Relaxed structures from a DFT study of these cases:
- bulk wurtzite GaN; stress-free
- bulk rock-salt TiC; stress-free
- a shorted capacitor of wurtzite GaN (0001) between C-ended TiC(111) electrodes; 8 cation planes thick, rock-salt TiC strained to fit the film, single domain

They can include metastable forms, forms that only their symmetry keeps from distorting, and reference structures, such as a clean host or a free molecule. Many lattices were held, and may come from another functional. Learned potentials proposed many of the starting structures, and made any amorphous part.

A periodic stack of film and electrode (4 C, 8 Ga, 8 N and 3 Ti atoms), relaxed in r2SCAN+rVV10 with its third lattice vector free:
23
Lattice="3.1813 0 0 -1.5906 2.7551 0 -0.0766 1.8721 30.0012" pbc="T T T"
Ga 1.581 2.745 0.034
N 1.584 2.746 1.967
Ga 1.584 0.909 2.627
N 1.581 0.914 4.561
Ga 1.581 2.75 5.219
N 1.577 2.758 7.153
Ga 1.577 0.922 7.813
N 1.577 0.928 9.746
Ga 1.576 2.765 10.405
N 1.571 2.768 12.339
Ga 1.57 0.932 12.999
N 1.568 0.934 14.933
Ga 1.566 2.771 15.623
Ga 1.619 2.749 18.092
C -0.09 3.731 19.254
N -0.003 3.695 20.528
Ti -0.116 1.882 21.834
C 1.508 2.791 22.931
Ti -0.091 3.708 24.186
C -0.089 1.871 25.447
Ti 1.513 2.785 26.553
N -0.092 3.712 27.82
C -0.08 3.704 29.145
